Relaxed structures from a DFT study of these cases:
- the sublimation In2(C6H12NO)2(Me)4(s) → In2(C6H12NO)2(Me)4(g) (C6H12NO has SMILES CC([O-])=NC(C)(C)C); molecular crystal, hypothetical packing copied from the Al analogue
- the sublimation 1/2 In2(C6H12NO)2(Me)4(s) → InC8H18NO(g) (C6H12NO has SMILES CC([O-])=NC(C)(C)C); molecular crystal, hypothetical packing copied from the Al analogue
- gaseous In2(C6H12NO)2(Me)4 in the saturated vapor over solid In2(C6H12NO)2(Me)4 (C6H12NO has SMILES CC([O-])=NC(C)(C)C); molecular crystal, hypothetical packing copied from the Al analogue
- gaseous InC8H18NO in the saturated vapor over solid In2(C6H12NO)2(Me)4 (C6H12NO has SMILES CC([O-])=NC(C)(C)C); molecular crystal, hypothetical packing copied from the Al analogue
- gaseous In2(C6H12NO)2(Me)4 (C6H12NO has SMILES CC([O-])=NC(C)(C)C); hypothetical packing copied from the Al analogue
- gaseous InC8H18NO, the monomer of In2(C6H12NO)2(Me)4 (C6H12NO has SMILES CC([O-])=NC(C)(C)C); hypothetical packing copied from the Al analogue

They can include metastable forms, forms that only their symmetry keeps from distorting, and reference structures, such as a clean host or a free molecule. Many lattices were held, and may come from another functional.

The crystal (InC8H18NO), relaxed in rev-vdW-DF2 with the lattice free:
{"group": "P-1", "cell": {"a": 7.845, "b": 8.751, "c": 8.951, "alpha": 68.49, "beta": 75.92, "gamma": 79.35}, "sites": [["C", "2i", 0.1628, 0.2806, 0.9106], ["C", "2i", 0.1634, 0.3965, 0.308], ["C", "2i", 0.1823, 0.8786, 0.3194], ["C", "2i", 0.2583, 0.8091, 0.816], ["C", "2i", 0.3545, 0.3226, 0.3236], ["C", "2i", 0.357, 0.2085, 0.5007], ["C", "2i", 0.4329, 0.8333, 0.8417], ["C", "2i", 0.4666, 0.4659, 0.2766], ["H", "2i", 0.0701, 0.2372, 0.8643], ["H", "2i", 0.0777, 0.2983, 0.3386], ["H", "2i", 0.0932, 0.9263, 0.4118], ["H", "2i", 0.0935, 0.3801, 0.9574], ["H", "2i", 0.1093, 0.4677, 0.3913], ["H", "2i", 0.1124, 0.7975, 0.2913], ["H", "2i", 0.158, 0.9072, 0.8404], ["H", "2i", 0.1582, 0.4799, 0.1821], ["H", "2i", 0.2161, 0.6892, 0.902], ["H", "2i", 0.2649, 0.8112, 0.6912], ["H", "2i", 0.269, 0.1114, 0.5353], ["H", "2i", 0.2719, 0.3295, 0.8101], ["H", "2i", 0.2984, 0.8062, 0.3696], ["H", "2i", 0.3102, 0.2788, 0.5854], ["H", "2i", 0.4003, 0.5763, 0.6954], ["H", "2i", 0.4015, 0.5492, 0.3457], ["H", "2i", 0.4795, 0.5384, 0.145], ["H", "2i", 0.4908, 0.1481, 0.5166], ["In", "2i", 0.2722, 0.083, 0.1028], ["N", "2i", 0.4084, 0.224, 0.2141], ["O", "2i", 0.427, 0.9232, 0.9332]]}

A free molecule (16 C, 36 H, 2 In, 2 N and 2 O atoms), relaxed in rev-vdW-DF2:
58
pbc="F F F"
H 0.607 4.537 -0.635
H -0.327 3.629 0.585
H -0.993 3.848 -1.042
H -0.943 -4.521 0.178
H 0.533 -3.639 -0.305
H -0.824 -3.759 -1.437
H 4.215 4.266 -0.451
H 3.511 2.918 0.483
H 2.537 4.365 0.127
H 3.399 4.644 -2.913
H 2.172 3.536 -3.587
H 1.714 4.739 -2.357
H 3.698 1.613 -3.027
H 4.259 1.367 -1.349
H 4.887 2.736 -2.309
H -1.846 -4.381 3.683
H -0.697 -3.055 3.355
H -0.793 -4.45 2.253
H -3.959 -4.617 2.15
H -4.193 -3.438 0.83
H -2.924 -4.68 0.706
H -4.054 -1.596 2.541
H -2.616 -1.447 3.59
H -3.767 -2.79 3.837
H 2.143 -1.856 0.622
H 2.33 -0.129 1.05
H 3.525 -0.92 -0.019
H 0.728 -1.725 -3.703
H 0.001 -0.096 -3.833
H 1.748 -0.324 -4.15
H 0.009 1.751 2.315
H 0.302 0.001 2.541
H -1.05 0.799 3.396
H -3.689 1.87 -0.337
H -3.649 0.274 -1.144
H -4.471 0.457 0.436
C 0.527 2.362 -0.902
C -1.099 -2.334 0.122
N 1.718 2.086 -1.353
N -1.879 -2.079 1.134
O -0.288 1.333 -0.804
O -0.724 -1.283 -0.577
C -0.059 3.684 -0.482
C -0.567 -3.654 -0.372
C 3.296 3.683 -0.279
C 2.507 4.046 -2.67
C 3.994 2.128 -2.099
C -1.385 -3.776 2.886
C -3.438 -4.001 1.4
C -3.277 -2.163 3.077
C 2.842 3.008 -1.585
C -2.47 -3.026 2.093
C 2.46 -0.872 0.249
C 0.9 -0.654 -3.535
C -0.475 0.775 2.459
C -3.617 0.786 -0.173
In 1.257 -0.25 -1.445
In -1.747 0.274 0.776

A free molecule (16 C, 36 H, 2 In, 2 N and 2 O atoms), relaxed in rev-vdW-DF2:
58
pbc="F F F"
H -0.12 -3.067 3.45
H 0.737 -1.528 3.759
H 1.211 -2.538 2.384
H 0.108 3.45 -3.068
H -0.805 3.734 -1.556
H -1.205 2.344 -2.578
H -3.286 -1.72 4.036
H -1.992 -2.915 4.297
H -3.659 -3.466 4.022
H -2.868 -4.901 1.976
H -1.977 -4.091 0.659
H -1.193 -4.365 2.234
H -3.917 -2.51 0.424
H -4.452 -1.523 1.814
H -4.764 -3.282 1.794
H 4.439 1.95 -1.388
H 4.805 1.938 -3.136
H 3.978 0.544 -2.388
H 3.638 4.131 -3.357
H 1.947 4.355 -2.859
H 3.211 4.135 -1.624
H 2.082 0.717 -4.029
H 2.956 2.061 -4.813
H 1.259 2.267 -4.329
H -3.074 2.663 0.797
H -2.352 1.994 2.291
H -3.939 1.395 1.718
H -1.587 -0.206 -2.419
H -1.202 -1.691 -1.499
H -2.906 -1.246 -1.807
H 2.963 0.894 2.755
H 2.217 2.365 2.062
H 3.839 1.841 1.514
H 1.667 -2.368 -0.152
H 1.3 -1.462 -1.651
H 2.998 -1.717 -1.152
C -0.575 -1.412 2.085
C 0.554 2.101 -1.397
N -1.819 -1.637 1.769
N 1.813 1.824 -1.583
O -0.047 -0.331 1.55
O 0.009 1.55 -0.332
C 0.348 -2.199 2.979
C -0.371 2.965 -2.214
C -2.911 -2.71 3.732
C -2.143 -4.104 1.747
C -4.039 -2.501 1.518
C 4.066 1.641 -2.377
C 2.877 3.819 -2.624
C 2.214 1.81 -4.039
C -2.687 -2.741 2.21
C 2.701 2.291 -2.66
C -2.95 1.754 1.401
C -1.904 -0.85 -1.587
C 2.849 1.493 1.842
C 1.978 -1.527 -0.788
In -1.893 0.232 0.293
In 1.875 0.352 0.29

A free molecule (8 C, 18 H, 1 In, 1 N and 1 O atoms), relaxed in rev-vdW-DF2:
29
pbc="F F F"
H -0.215 2.925 -0.751
H 0.218 3.502 0.891
H -1.444 2.996 0.537
H 0.745 0.483 -3.245
H 1.855 0.341 -1.853
H 0.89 1.819 -2.082
H -1.828 0.304 -2.823
H -2.413 0.151 -1.144
H -1.711 1.686 -1.715
H -0.991 -1.933 -0.969
H 0.775 -1.843 -1.246
H -0.354 -1.69 -2.619
H 2.983 -1.519 2.959
H 3.135 -0.407 1.562
H 2.883 -2.161 1.297
H -1.223 -2.156 3.699
H -2.145 -1.206 2.492
H -1.504 -2.824 2.069
O 0.185 1.277 2.079
C -0.058 1.394 0.808
N -0.013 0.28 0.098
C -0.385 2.783 0.321
C 0.875 0.724 -2.178
C -1.629 0.593 -1.779
C -0.202 -1.439 -1.558
C -0.246 0.082 -1.342
C 2.631 -1.306 1.941
C -1.308 -1.902 2.635
In 0.497 -0.952 1.915

A free molecule (8 C, 18 H, 1 In, 1 N and 1 O atoms), relaxed in rev-vdW-DF2:
29
pbc="F F F"
H -2.978 0.333 0.444
H -2.623 2.075 0.323
H -2.771 1.325 1.923
H -1.634 -0.602 -2.892
H -0.86 0.916 -2.361
H -2.413 0.403 -1.653
H -2.418 -1.605 0.045
H -1.714 -2.618 -1.235
H -0.889 -2.468 0.342
H 1.226 -1.823 -0.846
H 1.241 -0.44 -1.982
H 0.4 -1.952 -2.422
H 2.718 -1.642 2.08
H 1.341 -1.132 3.104
H 2.961 -0.404 3.342
H 3.385 2.839 0.552
H 3.242 1.761 -0.862
H 1.914 2.896 -0.469
O -0.27 1.6 1.832
C -0.929 0.927 0.936
N -0.213 0.141 0.151
C -2.418 1.157 0.898
C -1.443 0.045 -2.021
C -1.472 -1.922 -0.416
C 0.631 -1.269 -1.59
C -0.658 -0.73 -0.949
C 2.253 -0.791 2.597
C 2.685 2.239 -0.045
In 1.707 0.74 1.17
